Relaxed structures: Fm-3m Al(100) on Pm-3m Mg3NF3(100)

9 cells of Al(100) on 4 of Mg3NF3(100), with [01-1] along [010]; the film is strained by −0.9% and −0.9% in the plane and +1.2% along its normal. The learned potential PET-MAD placed the film on the substrate, for up to three pairs of terminations. DFT then relaxed up to 6 Å on each side of the interface, with the rest of the substrate held and the rest of the film rigid, and the same atoms of each slab alone.

The strained slab of Fm-3m Al(100) alone (Al54), relaxed in r2SCAN+rVV10:
54
Lattice="8.3625 0 0 0 8.3625 0 0 0 24" pbc="T T F"
Al 1.745 0.275 7.115
Al 4.533 0.275 7.115
Al 7.32 0.275 7.115
Al 1.745 3.063 7.115
Al 4.533 3.063 7.115
Al 7.32 3.063 7.115
Al 1.745 5.85 7.115
Al 4.533 5.85 7.115
Al 7.32 5.85 7.115
Al 0.352 1.669 9.079
Al 3.139 1.669 9.079
Al 5.927 1.669 9.079
Al 0.352 4.457 9.079
Al 3.139 4.457 9.079
Al 5.927 4.457 9.079
Al 0.352 7.244 9.079
Al 3.139 7.244 9.079
Al 5.927 7.244 9.079
Al 1.746 0.276 10.994
Al 4.533 0.276 10.994
Al 7.321 0.276 10.994
Al 1.746 3.063 10.994
Al 4.533 3.063 10.994
Al 7.321 3.063 10.994
Al 1.746 5.851 10.994
Al 4.533 5.851 10.994
Al 7.321 5.851 10.994
Al 0.352 1.67 13.015
Al 3.139 1.67 13.015
Al 5.927 1.67 13.015
Al 0.352 4.457 13.015
Al 3.139 4.457 13.015
Al 5.927 4.457 13.015
Al 0.352 7.245 13.015
Al 3.139 7.245 13.015
Al 5.927 7.245 13.015
Al 1.743 0.275 15.044
Al 4.531 0.275 15.044
Al 7.318 0.275 15.044
Al 1.743 3.062 15.044
Al 4.531 3.062 15.044
Al 7.318 3.062 15.044
Al 1.743 5.85 15.044
Al 4.531 5.85 15.044
Al 7.318 5.85 15.044
Al 0.35 1.667 17.087
Al 3.138 1.667 17.087
Al 5.925 1.667 17.087
Al 0.35 4.454 17.087
Al 3.138 4.454 17.087
Al 5.925 4.454 17.087
Al 0.35 7.242 17.087
Al 3.138 7.242 17.087
Al 5.925 7.242 17.087

The interface (Al54F60Mg60N20), relaxed in r2SCAN+rVV10:
194
Lattice="8.3625 0 0 0 8.3625 0 0 0 46.08" pbc="T T F"
F 4.177 4.178 6.897
F 8.358 4.178 6.897
F 4.177 8.36 6.897
F 8.358 8.36 6.897
N 2.085 2.088 7.146
Mg 4.176 2.087 7.107
N 6.266 2.088 7.146
Mg 8.357 2.087 7.107
Mg 2.086 4.178 7.108
Mg 6.267 4.178 7.108
N 2.085 6.269 7.146
Mg 4.176 6.269 7.107
N 6.266 6.269 7.146
Mg 8.357 6.269 7.107
Mg 2.086 8.359 7.108
Mg 6.267 8.359 7.108
Mg 2.087 2.088 9.238
F 4.178 2.087 9.245
Mg 6.268 2.088 9.238
F 8.359 2.087 9.245
F 2.086 4.179 9.245
F 6.267 4.179 9.245
Mg 2.087 6.269 9.238
F 4.178 6.269 9.245
Mg 6.268 6.269 9.238
F 8.359 6.269 9.245
F 2.086 8.36 9.245
F 6.267 8.36 9.245
N 2.09 2.09 11.347
Mg 4.18 2.089 11.34
N 6.271 2.09 11.347
Mg 8.361 2.089 11.34
Mg 2.091 4.18 11.339
Mg 6.272 4.18 11.339
N 2.09 6.271 11.347
Mg 4.18 6.27 11.34
N 6.271 6.271 11.347
Mg 8.361 6.27 11.34
Mg 2.091 8.361 11.339
Mg 6.272 8.361 11.339
F 0 0 11.351
F 4.181 0 11.351
F 0 4.181 11.351
F 4.181 4.181 11.351
F 2.091 0 13.442
F 6.272 0 13.442
F 0 2.091 13.442
Mg 2.091 2.091 13.442
F 4.181 2.091 13.442
Mg 6.272 2.091 13.442
F 2.091 4.181 13.442
F 6.272 4.181 13.442
F 0 6.272 13.442
Mg 2.091 6.272 13.442
F 4.181 6.272 13.442
Mg 6.272 6.272 13.442
F 0 0 15.532
Mg 2.091 0 15.532
F 4.181 0 15.532
Mg 6.272 0 15.532
Mg 0 2.091 15.532
N 2.091 2.091 15.532
Mg 4.181 2.091 15.532
N 6.272 2.091 15.532
F 0 4.181 15.532
Mg 2.091 4.181 15.532
F 4.181 4.181 15.532
Mg 6.272 4.181 15.532
Mg 0 6.272 15.532
N 2.091 6.272 15.532
Mg 4.181 6.272 15.532
N 6.272 6.272 15.532
F 2.091 0 17.623
F 6.272 0 17.623
F 0 2.091 17.623
Mg 2.091 2.091 17.623
F 4.181 2.091 17.623
Mg 6.272 2.091 17.623
F 2.091 4.181 17.623
F 6.272 4.181 17.623
F 0 6.272 17.623
Mg 2.091 6.272 17.623
F 4.181 6.272 17.623
Mg 6.272 6.272 17.623
F 0 0 19.713
Mg 2.091 0 19.713
F 4.181 0 19.713
Mg 6.272 0 19.713
Mg 0 2.091 19.713
N 2.091 2.091 19.713
Mg 4.181 2.091 19.713
N 6.272 2.091 19.713
F 0 4.181 19.713
Mg 2.091 4.181 19.713
F 4.181 4.181 19.713
Mg 6.272 4.181 19.713
Mg 0 6.272 19.713
N 2.091 6.272 19.713
Mg 4.181 6.272 19.713
N 6.272 6.272 19.713
F 2.092 0 21.815
F 6.27 0 21.816
F -0.001 2.09 21.816
Mg 2.092 2.09 21.812
F 4.181 2.089 21.816
Mg 6.27 2.089 21.813
F 2.091 4.181 21.816
F 6.271 4.181 21.817
Mg 2.092 6.273 21.812
F 4.181 6.274 21.816
Mg 6.27 6.273 21.813
F 8.362 6.273 21.817
Mg 2.089 0 23.925
F 4.181 0 23.915
Mg 6.272 0 23.927
F 8.361 0 23.901
Mg 0 2.091 23.922
N 2.093 2.088 23.908
Mg 4.181 2.092 23.926
N 6.269 2.088 23.911
Mg 2.09 4.181 23.922
F 4.181 4.182 23.9
Mg 6.272 4.181 23.923
F 8.361 4.182 23.888
Mg 0 6.272 23.923
N 2.093 6.275 23.908
Mg 4.181 6.271 23.927
N 6.269 6.275 23.912
F 2.08 0.001 26.047
F 0.002 2.091 26.012
Mg 2.084 2.097 25.964
F 4.178 2.101 26.049
Mg 6.277 2.099 25.968
F 2.09 4.181 26.01
F 6.272 4.181 26.013
F 0.002 6.272 26.013
Mg 2.083 6.267 25.965
Mg 6.278 6.265 25.969
F 6.283 0.001 26.058
F 4.177 6.261 26.052
Al 1.232 0.051 29.044
Al 6.797 0.05 29.027
Al 4.013 2.832 29.041
Al 4.013 5.63 29.037
Al 4.014 0.05 29.08
Al 1.241 2.826 29.109
Al 6.793 2.823 29.124
Al 1.242 5.636 29.113
Al 6.792 5.638 29.13
Al 2.621 1.445 31.04
Al 5.411 1.443 31.039
Al 8.195 1.436 31.034
Al 2.628 4.232 31.034
Al 5.401 4.231 31.034
Al 8.197 4.231 31.032
Al 2.621 7.017 31.04
Al 5.41 7.019 31.039
Al 8.195 7.027 31.034
Al 1.231 0.05 32.954
Al 4.014 0.05 32.954
Al 6.8 0.05 32.954
Al 1.23 2.835 32.953
Al 4.014 2.834 32.954
Al 6.8 2.835 32.954
Al 1.23 5.628 32.953
Al 4.014 5.628 32.954
Al 6.8 5.628 32.954
Al 2.621 1.444 34.978
Al 5.408 1.444 34.978
Al 8.196 1.444 34.978
Al 2.621 4.231 34.978
Al 5.408 4.231 34.978
Al 8.196 4.231 34.978
Al 2.621 7.019 34.978
Al 5.408 7.019 34.978
Al 8.196 7.019 34.978
Al 1.225 0.049 37.007
Al 4.013 0.049 37.007
Al 6.8 0.049 37.007
Al 1.225 2.837 37.007
Al 4.013 2.837 37.007
Al 6.8 2.837 37.007
Al 1.225 5.624 37.007
Al 4.013 5.624 37.007
Al 6.8 5.624 37.007
Al 2.619 1.441 39.05
Al 5.407 1.441 39.05
Al 8.194 1.441 39.05
Al 2.619 4.229 39.05
Al 5.407 4.229 39.05
Al 8.194 4.229 39.05
Al 2.619 7.016 39.05
Al 5.407 7.016 39.05
Al 8.194 7.016 39.05
